Relaxed structures from a DFT study of F on O's site in a stack of monoclinic ZrO2(010) between TiN(001) electrodes with 5.5 more O per nm²

They can include metastable forms and reference structures, such as a clean host or a free molecule. Learned potentials proposed many of the starting structures, and made any amorphous part.

A periodic cell (FN60O123Ti60Zr56), relaxed in r2SCAN:
300
Lattice="10.6607 0 0 3.6445 10.1684 0 0.5174 -0.2549 30.6042" pbc="T T T"
Ti 5.845 7.71 0.017
Ti 8.298 9.284 0.011
N 11.264 2.249 0.116
N 11.963 6.404 0.145
Ti 9.875 6.658 0.074
N 6.124 9.85 0.117
N 8.941 0.426 0.204
N 4.841 1.319 0.152
N 7.219 3.038 0.164
N 3.06 3.897 0.201
N 5.417 5.629 0.194
N 7.849 7.242 0.235
N 3.687 8.146 0.197
N 10.233 8.948 0.231
N 9.575 4.697 0.255
Ti 11.332 2.154 2.148
N 0.37 0.087 2.229
Ti 8.984 0.502 2.208
N 6.889 0.925 2.202
Ti 4.803 1.353 2.188
N 2.742 1.767 2.2
N 9.269 2.593 2.2
Ti 7.212 3.024 2.223
N 5.125 3.472 2.174
Ti 3.045 3.836 2.232
N 11.663 4.293 2.172
N 7.505 5.145 2.225
N 3.374 6.029 2.187
N 9.908 6.824 2.218
N 5.768 7.725 2.197
Ti 3.695 8.197 2.222
N 12.287 8.542 2.198
N 8.155 9.392 2.168
Ti 6.064 9.889 2.187
Ti 9.587 4.672 2.262
Ti 5.43 5.587 2.263
Ti 11.979 6.418 2.254
Ti 7.842 7.254 2.277
Ti 10.234 8.985 2.269
N 4.814 1.344 4.32
Ti 2.745 1.758 4.334
N 11.346 2.187 4.323
Ti 9.284 2.6 4.346
N 7.207 3.037 4.328
Ti 5.124 3.456 4.329
N 3.062 3.883 4.333
Ti 11.672 4.28 4.306
Ti 7.512 5.143 4.349
N 5.445 5.593 4.341
Ti 3.377 6.013 4.308
N 11.973 6.417 4.337
Ti 9.904 6.832 4.346
Ti 5.758 7.726 4.322
N 3.692 8.138 4.348
N 10.215 8.966 4.347
Ti 8.146 9.407 4.288
N 6.075 9.828 4.324
Ti 0.357 0.096 4.381
N 8.956 0.503 4.352
Ti 6.893 0.925 4.353
N 9.593 4.713 4.353
N 7.831 7.275 4.358
Ti 12.287 8.559 4.358
Ti 4.803 1.31 6.442
Ti 7.235 3.029 6.428
Ti 3.052 3.887 6.447
Ti 9.603 4.68 6.443
Ti 5.43 5.625 6.427
Ti 11.997 6.397 6.425
Ti 7.811 7.311 6.436
Ti 10.183 8.987 6.435
N 0.342 0.085 6.516
Ti 8.951 0.544 6.464
N 6.886 0.925 6.489
N 2.757 1.763 6.45
Ti 11.351 2.208 6.487
N 9.286 2.606 6.495
N 5.145 3.467 6.452
N 11.669 4.302 6.502
N 7.521 5.16 6.466
N 3.377 6.014 6.491
N 9.897 6.834 6.49
N 5.75 7.719 6.491
Ti 3.698 8.113 6.452
N 12.279 8.56 6.499
N 8.137 9.396 6.456
Ti 6.082 9.826 6.479
N 4.861 1.415 8.414
N 3.128 3.846 8.44
N 5.471 5.575 8.426
N 11.961 6.477 8.419
N 5.974 9.833 8.438
N 11.397 2.171 8.476
N 7.222 3.037 8.514
N 9.569 4.694 8.468
N 7.853 7.285 8.511
N 10.185 8.954 8.47
N 8.924 0.557 8.609
Ti 5.153 3.481 8.571
Ti 9.926 6.747 8.638
N 3.668 8.117 8.583
Ti 0.317 0.155 8.718
Ti 6.894 0.975 8.669
Ti 7.462 5.172 8.716
Ti 12.247 8.503 8.67
Ti 5.718 7.762 8.792
Ti 11.751 4.262 8.947
Ti 3.345 6.009 8.906
Ti 2.891 1.643 9.018
Ti 9.319 2.703 9.036
Ti 8.274 9.217 9.037
O 3.709 0.396 10.28
O 2.083 5.17 10.33
O 5.09 3.402 10.536
O 10.66 3.567 10.472
O 7.462 5.079 10.544
O 10.142 6.262 10.512
O 6.095 8.136 10.538
O 10.731 0.557 10.636
O 6.787 0.829 10.606
O 4.32 6.12 10.585
O 12.005 8.595 10.575
O 2.472 2.507 10.686
O 8.932 8.619 10.755
O 8.547 2.531 10.948
Zr 8.776 0.295 11.475
Zr 3.524 4.418 11.534
Zr 9.128 4.661 11.546
Zr 6.41 2.512 11.844
Zr 11.522 2.166 11.935
Zr 10.582 7.617 11.96
Zr 7.846 9.788 11.977
Zr 5.226 7.227 12.117
O 4.879 1.299 12.821
O 9.089 6.288 12.842
O 3.652 6.076 12.935
O 10.039 1.102 12.988
O 2.15 0.972 13.134
O 2.257 3.589 13.067
O 10.332 3.64 13.1
O 4.972 3.701 13.133
O 7.659 3.723 13.093
O 4.151 8.6 13.149
O 12.046 8.889 13.053
O 7.46 1.127 13.163
O 6.735 8.611 13.182
O 11.631 6.338 13.305
O 9.396 8.826 13.255
O 6.392 6.185 13.384
Zr 3.566 2.29 14.118
Zr 13.299 7.412 14.072
Zr 8.92 2.343 14.161
Zr 8.04 7.313 14.225
Zr 6.216 4.568 14.589
Zr 11.564 4.643 14.558
Zr 5.341 9.63 14.575
Zr 10.748 9.718 14.628
O 3.435 0.589 15.312
O 8.72 0.666 15.41
O 2.514 5.733 15.366
O 7.888 5.67 15.416
O 2.127 3.211 15.682
O 4.778 3.191 15.68
O 7.443 3.192 15.708
O 10.132 3.245 15.672
O 3.898 8.305 15.677
O 6.562 8.296 15.744
O 9.248 8.297 15.738
O 11.903 8.327 15.707
O 0.761 0.635 15.986
O 6.079 0.647 16.026
O 5.23 5.678 16.034
O 10.559 5.708 16.019
Zr 3.514 4.63 16.744
Zr 8.893 4.578 16.797
Zr 8.014 9.68 16.774
Zr 13.367 9.689 16.764
Zr 6.103 2.379 17.128
Zr 11.522 2.32 17.191
Zr 5.316 7.392 17.207
Zr 10.655 7.396 17.206
O 9.784 1.246 17.944
O 3.598 6.32 17.922
O 8.956 6.292 17.948
O 4.508 1.221 17.96
O 7.614 3.577 18.277
O 2.287 3.699 18.251
O 4.946 3.714 18.32
O 10.301 3.709 18.341
O 4.106 8.791 18.328
O 6.772 8.77 18.272
O 12.093 8.797 18.27
O 9.436 8.78 18.365
O 1.809 1.219 18.634
F 7.11 1.151 18.628
O 6.277 6.288 18.664
O 11.606 6.327 18.684
Zr 3.509 2.312 19.383
Zr 8.924 2.333 19.438
Zr 7.987 7.373 19.387
Zr 13.345 7.399 19.381
Zr 6.227 4.582 19.835
Zr 11.577 4.614 19.831
Zr 5.375 9.677 19.828
Zr 10.699 9.547 19.889
O 3.441 0.587 20.539
O 8.747 0.571 20.504
O 7.963 5.637 20.522
O 2.649 5.666 20.518
O 2.133 3.207 20.936
O 4.799 3.19 20.861
O 7.471 3.173 20.948
O 10.13 3.203 20.869
O 9.276 8.243 20.894
O 3.94 8.289 20.873
O 6.602 8.273 20.933
O 11.932 8.252 20.949
O 0.753 0.612 21.24
O 6.118 0.571 21.23
O 5.309 5.654 21.3
O 10.628 5.654 21.31
Zr 3.58 4.578 22.008
Zr 8.899 4.582 22.035
Zr 8.032 9.658 22
Zr 13.382 9.685 21.999
Zr 6.193 2.299 22.439
Zr 11.525 2.326 22.446
Zr 5.342 7.379 22.459
Zr 10.664 7.364 22.473
O 4.497 1.197 23.135
O 3.616 6.297 23.146
O 9.805 1.219 23.176
O 8.933 6.302 23.158
O 2.314 3.703 23.493
O 4.987 3.678 23.542
O 7.654 3.689 23.533
O 10.315 3.707 23.533
O 4.089 8.769 23.519
O 6.761 8.755 23.474
O 9.426 8.767 23.536
O 12.094 8.775 23.465
O 1.833 1.208 23.795
O 7.162 1.236 23.859
O 6.262 6.284 23.928
O 11.633 6.289 23.893
Zr 3.528 2.288 24.595
Zr 7.961 7.363 24.634
Zr 13.31 7.362 24.607
Zr 8.889 2.32 24.659
Zr 5.311 9.714 25.031
Zr 10.674 9.701 24.991
Zr 6.274 4.551 25.116
Zr 11.609 4.606 25.106
O 3.343 0.591 25.73
O 7.925 5.701 25.827
O 8.644 0.682 25.869
O 2.625 5.671 25.879
O 4.837 3.12 26.076
O 2.198 3.152 26.139
O 10.217 3.265 26.056
O 3.849 8.292 26.051
O 9.202 8.274 26.096
O 11.889 8.37 26.088
O 6.496 8.321 26.176
O 5.882 0.529 26.343
O 11.251 0.668 26.308
O 7.526 3.219 26.297
O 10.578 5.827 26.414
O 5.206 5.594 26.47
Zr 7.894 9.638 27.237
Zr 3.625 4.403 27.305
Zr 9.09 4.665 27.294
Zr 13.319 9.667 27.259
Zr 5.124 7.327 27.543
Zr 6.215 2.104 27.575
Zr 10.592 7.642 27.616
Zr 11.572 2.243 27.656
O 4.435 1.135 28.373
O 4.213 8.923 28.462
O 10.034 3.307 28.586
O 2.066 3.784 28.632
O 12.268 8.381 28.642
O 2.095 0.798 28.665
O 7.448 0.955 28.689
O 10.213 0.972 28.697
O 5.276 3.514 28.701
O 3.904 5.988 28.671
O 9.157 8.79 28.672
O 7.769 4.828 28.768
O 10.139 6.155 28.82
O 6.591 7.631 28.79
Ti 0.763 -0.118 29.978
Ti 3.354 1.236 30.064
Ti 9.805 2.396 30.274
Ti 7.399 0.765 30.493
Ti 12.303 4.017 30.544
Ti 7.963 4.888 30.535
Ti 5.522 3.336 30.594
Ti 3.895 5.898 30.59
Ti 12.685 8.302 30.573

A periodic cell (FN60O123Ti60Zr56), relaxed in HSE06:
300
Lattice="10.6607 0 0 3.6445 10.1684 0 0.5174 -0.2549 30.6042" pbc="T T T"
Ti 4.98 3.644 0.02
Ti 3.36 6.174 0.016
Ti 8.303 9.226 0.025
N 11.186 2.298 0.148
Ti 9.863 6.65 0.097
Ti 5.819 7.693 0.058
N 6.141 9.853 0.122
N 8.925 0.423 0.212
N 4.842 1.317 0.172
N 7.199 3.054 0.193
N 3.043 3.926 0.221
N 5.394 5.637 0.211
N 11.95 6.41 0.164
N 3.666 8.158 0.217
N 10.221 8.947 0.242
N 9.549 4.704 0.27
N 7.845 7.244 0.255
N 0.36 0.093 2.237
Ti 8.957 0.517 2.215
N 6.869 0.94 2.205
Ti 4.802 1.353 2.194
N 2.728 1.77 2.207
Ti 11.29 2.156 2.155
N 9.242 2.608 2.211
N 5.103 3.485 2.178
N 11.647 4.305 2.171
N 7.486 5.158 2.238
N 3.357 6.048 2.188
N 9.898 6.826 2.226
N 5.748 7.735 2.205
Ti 3.677 8.24 2.231
N 12.276 8.55 2.2
N 8.139 9.396 2.168
Ti 6.063 9.921 2.205
Ti 7.209 3.024 2.252
Ti 3.001 3.811 2.262
Ti 9.594 4.673 2.301
Ti 5.388 5.597 2.303
Ti 11.971 6.43 2.284
Ti 7.839 7.264 2.314
Ti 10.215 9 2.299
N 8.937 0.512 4.344
N 4.795 1.353 4.326
Ti 2.726 1.757 4.339
N 11.334 2.193 4.319
N 7.184 3.051 4.329
Ti 5.099 3.476 4.322
N 3.051 3.889 4.333
Ti 11.668 4.273 4.308
Ti 7.479 5.161 4.345
Ti 3.376 6.026 4.303
N 11.955 6.421 4.339
Ti 9.88 6.847 4.344
Ti 5.755 7.727 4.321
N 3.675 8.147 4.348
Ti 8.149 9.403 4.288
N 6.057 9.834 4.332
Ti 0.32 0.107 4.386
Ti 6.889 0.93 4.361
Ti 9.264 2.599 4.354
N 9.574 4.721 4.352
N 5.433 5.605 4.353
N 7.818 7.281 4.372
Ti 12.259 8.578 4.356
N 10.202 8.973 4.358
Ti 8.914 0.562 6.439
N 2.741 1.767 6.426
Ti 7.226 3.043 6.398
N 5.132 3.486 6.443
Ti 3.021 3.885 6.416
Ti 9.614 4.685 6.399
Ti 5.396 5.649 6.403
Ti 11.999 6.394 6.393
Ti 7.803 7.321 6.423
Ti 3.686 8.115 6.436
Ti 10.151 8.983 6.423
N 0.312 0.1 6.499
N 6.863 0.942 6.5
Ti 4.792 1.309 6.453
Ti 11.322 2.222 6.457
N 9.263 2.613 6.494
N 11.657 4.304 6.502
N 7.509 5.16 6.462
N 3.363 6.026 6.484
N 9.895 6.827 6.484
N 5.729 7.736 6.505
N 12.27 8.563 6.5
N 8.119 9.406 6.464
Ti 6.085 9.833 6.487
N 4.838 1.489 8.395
N 11.365 2.179 8.448
N 3.117 3.843 8.412
N 5.446 5.598 8.421
N 11.959 6.462 8.415
N 5.888 9.885 8.428
N 7.2 3.051 8.5
Ti 5.109 3.523 8.55
N 9.575 4.696 8.451
N 7.874 7.265 8.507
N 10.188 8.924 8.46
N 8.893 0.581 8.582
Ti 9.96 6.654 8.627
N 3.648 8.113 8.561
Ti 0.281 0.21 8.681
Ti 6.906 1.055 8.652
Ti 7.454 5.155 8.694
Ti 12.245 8.478 8.656
Ti 5.647 7.743 8.769
Ti 11.756 4.233 8.92
Ti 3.329 5.992 8.896
Ti 2.923 1.57 9.03
Ti 9.308 2.722 9.007
Ti 8.359 9.084 9.045
O 3.785 0.286 10.216
O 2.099 5.093 10.313
O 5.08 3.434 10.535
O 10.652 3.552 10.456
O 7.496 5.077 10.511
O 10.173 6.236 10.518
O 6.056 8.1 10.494
O 10.69 0.573 10.605
O 6.769 0.854 10.585
O 4.277 6.144 10.599
O 11.999 8.614 10.554
O 2.465 2.391 10.663
O 8.979 8.56 10.772
O 8.525 2.546 10.933
Zr 8.754 0.316 11.449
Zr 9.138 4.653 11.537
Zr 3.54 4.454 11.554
Zr 6.404 2.527 11.831
Zr 11.516 2.157 11.915
Zr 10.605 7.596 11.96
Zr 7.909 9.777 11.957
Zr 5.231 7.242 12.113
O 4.853 1.312 12.784
O 9.105 6.291 12.836
O 10.01 1.123 12.944
O 3.679 6.087 12.949
O 2.27 3.59 13.05
O 12.054 8.877 13.048
O 10.339 3.639 13.098
O 4.983 3.698 13.14
O 7.658 3.72 13.087
O 2.105 1.004 13.188
O 7.45 1.131 13.154
O 4.176 8.591 13.176
O 6.761 8.633 13.153
O 11.657 6.333 13.316
O 9.419 8.822 13.252
O 6.402 6.202 13.384
Zr 3.563 2.288 14.114
Zr 8.92 2.343 14.148
Zr 13.313 7.41 14.084
Zr 8.051 7.312 14.212
Zr 6.226 4.579 14.584
Zr 11.576 4.639 14.557
Zr 5.364 9.633 14.586
Zr 10.771 9.715 14.622
O 3.458 0.585 15.305
O 8.739 0.66 15.392
O 2.523 5.727 15.369
O 7.903 5.671 15.403
O 2.129 3.218 15.68
O 4.782 3.198 15.68
O 7.442 3.206 15.704
O 10.132 3.245 15.666
O 3.908 8.311 15.689
O 6.576 8.3 15.74
O 9.261 8.298 15.732
O 11.915 8.334 15.711
O 0.775 0.627 16
O 6.096 0.641 16.026
O 5.239 5.676 16.038
O 10.568 5.699 16.021
Zr 3.527 4.632 16.744
Zr 8.905 4.581 16.789
Zr 8.037 9.679 16.769
Zr 13.382 9.692 16.765
Zr 6.107 2.378 17.118
Zr 11.53 2.316 17.191
Zr 5.329 7.388 17.208
Zr 10.665 7.388 17.206
O 9.799 1.244 17.944
O 3.622 6.315 17.929
O 8.973 6.288 17.948
O 4.518 1.221 17.95
O 2.303 3.687 18.247
O 7.63 3.566 18.273
O 4.963 3.699 18.323
O 10.315 3.698 18.34
O 4.126 8.779 18.333
O 6.794 8.758 18.268
O 12.114 8.783 18.271
O 9.458 8.764 18.364
F 7.119 1.147 18.625
O 1.823 1.22 18.638
O 6.297 6.285 18.663
O 11.627 6.321 18.678
Zr 3.518 2.303 19.379
Zr 8.933 2.329 19.435
Zr 7.997 7.364 19.384
Zr 13.356 7.391 19.379
Zr 6.237 4.582 19.837
Zr 11.589 4.614 19.829
Zr 5.39 9.679 19.828
Zr 10.712 9.546 19.891
O 3.449 0.584 20.537
O 8.753 0.569 20.502
O 7.962 5.635 20.528
O 2.645 5.667 20.526
O 2.135 3.212 20.935
O 4.8 3.198 20.863
O 7.472 3.178 20.948
O 10.131 3.206 20.866
O 9.282 8.249 20.89
O 3.944 8.295 20.873
O 6.608 8.282 20.936
O 11.936 8.26 20.949
O 0.761 0.607 21.241
O 6.122 0.566 21.23
O 10.626 5.649 21.302
O 5.308 5.653 21.295
Zr 3.589 4.577 22.006
Zr 8.909 4.576 22.03
Zr 8.047 9.659 21.999
Zr 13.4 9.685 21.998
Zr 6.196 2.29 22.442
Zr 11.533 2.318 22.447
Zr 5.352 7.373 22.459
Zr 10.676 7.353 22.468
O 4.507 1.195 23.134
O 3.635 6.291 23.149
O 9.82 1.216 23.172
O 8.954 6.291 23.157
O 2.324 3.691 23.489
O 4.997 3.663 23.549
O 7.663 3.678 23.533
O 10.324 3.692 23.53
O 6.786 8.734 23.476
O 4.112 8.76 23.519
O 9.451 8.754 23.525
O 12.118 8.757 23.462
O 1.841 1.205 23.799
O 7.178 1.226 23.851
O 6.28 6.278 23.926
O 11.644 6.286 23.895
Zr 3.526 2.287 24.594
Zr 7.978 7.34 24.622
Zr 13.323 7.349 24.606
Zr 8.891 2.312 24.651
Zr 5.334 9.711 25.037
Zr 10.706 9.69 24.98
Zr 6.273 4.553 25.124
Zr 11.603 4.606 25.113
O 3.357 0.589 25.72
O 7.926 5.692 25.827
O 8.666 0.669 25.852
O 2.619 5.666 25.876
O 3.869 8.282 26.047
O 4.816 3.129 26.086
O 2.184 3.158 26.145
O 10.198 3.267 26.055
O 9.242 8.262 26.072
O 11.911 8.366 26.09
O 6.524 8.326 26.2
O 5.913 0.526 26.332
O 11.278 0.654 26.317
O 7.506 3.218 26.305
O 10.578 5.806 26.435
O 5.205 5.59 26.479
Zr 7.964 9.618 27.182
Zr 13.345 9.651 27.239
Zr 3.611 4.416 27.319
Zr 9.084 4.655 27.305
Zr 6.179 2.113 27.577
Zr 5.13 7.315 27.563
Zr 10.615 7.631 27.631
Zr 11.568 2.244 27.665
O 4.433 1.068 28.377
O 4.225 8.932 28.464
O 10.042 3.311 28.595
O 2.06 3.788 28.643
O 12.267 8.404 28.647
O 2.055 0.863 28.73
O 7.401 1.014 28.725
O 10.197 0.958 28.677
O 5.241 3.489 28.719
O 3.903 5.989 28.678
O 9.152 8.748 28.658
O 7.8 4.824 28.803
O 10.172 6.167 28.845
O 6.548 7.573 28.844
Ti 0.698 -0.078 29.94
Ti 3.401 1.168 30.068
Ti 9.796 2.5 30.314
Ti 7.379 0.819 30.508
Ti 12.322 4.028 30.557
Ti 7.936 4.913 30.57
Ti 12.652 8.311 30.599
